Relaxed structures: Fm-3m Ni(111) on P63/mmc Ti(0001)

4 cells of Ni(111) on 3 of Ti(0001), with [1-10] along [1-100]; the film is strained by +3.5% and +3.5% in the plane and −3.8% along its normal. The learned potential PET-MAD placed the film on the substrate, for up to three pairs of terminations. DFT then relaxed up to 6 Å on each side of the interface, with the rest of the substrate held and the rest of the film rigid, and the same atoms of each slab alone.

The interface (Ni24Ti15), relaxed in r2SCAN+rVV10:
39
Lattice="0 5.0749 0 -4.395 -2.5375 0 0 0 34.56" pbc="T T F"
Ti -2.939 -1.69 6.874
Ti -1.474 0.847 6.874
Ti -0.009 3.385 6.874
Ti -2.93 1.691 9.046
Ti 0 1.691 9.046
Ti -1.465 4.228 9.046
Ti -2.93 -1.692 11.405
Ti -1.465 0.846 11.405
Ti 0 3.383 11.405
Ti -4.392 -0.85 13.714
Ti -2.931 1.689 13.712
Ti -1.461 4.227 13.713
Ti -1.433 0.823 15.972
Ti -4.385 0.871 15.974
Ti -2.953 3.357 15.971
Ni -2.307 1.325 18.015
Ni -0.023 2.403 18.014
Ni -2.101 3.849 18.018
Ni -0.006 5.063 17.961
Ni -3.635 -1.298 20.003
Ni -1.468 0.034 20.003
Ni -3.709 1.241 19.996
Ni -1.473 2.531 19.988
Ni -0.729 1.271 21.949
Ni -2.938 2.523 21.946
Ni -0.749 3.808 21.947
Ni -2.935 -0.003 21.951
Ni -2.2 -1.266 23.919
Ni -0.003 0.003 23.919
Ni -2.2 1.272 23.919
Ni -0.003 2.541 23.919
Ni -3.665 -1.265 25.845
Ni -1.468 0.003 25.845
Ni -3.665 1.272 25.845
Ni -1.468 2.541 25.845
Ni -2.933 0.003 27.772
Ni -0.735 1.272 27.772
Ni -2.933 2.541 27.772
Ni -0.735 3.809 27.772

The strained slab of Fm-3m Ni(111) alone (Ni24), relaxed in r2SCAN+rVV10:
24
Lattice="0 5.0749 0 -4.395 -2.5375 0 0 0 23.04" pbc="T T F"
Ni -2.206 1.26 6.627
Ni -0.008 2.529 6.627
Ni -2.206 3.797 6.627
Ni -0.008 5.066 6.627
Ni -3.67 -1.277 8.559
Ni -1.473 -0.008 8.559
Ni -3.67 1.261 8.559
Ni -1.473 2.529 8.559
Ni -2.935 -0.003 10.515
Ni -0.738 1.266 10.515
Ni -2.935 2.534 10.515
Ni -0.738 3.803 10.515
Ni -2.205 1.262 12.483
Ni -0.008 2.53 12.483
Ni -2.205 3.799 12.483
Ni -0.008 5.068 12.483
Ni -3.67 -1.276 14.41
Ni -1.473 -0.007 14.41
Ni -3.67 1.262 14.41
Ni -1.473 2.53 14.41
Ni -2.938 -0.007 16.337
Ni -0.74 1.262 16.337
Ni -2.938 2.53 16.337
Ni -0.74 3.799 16.337
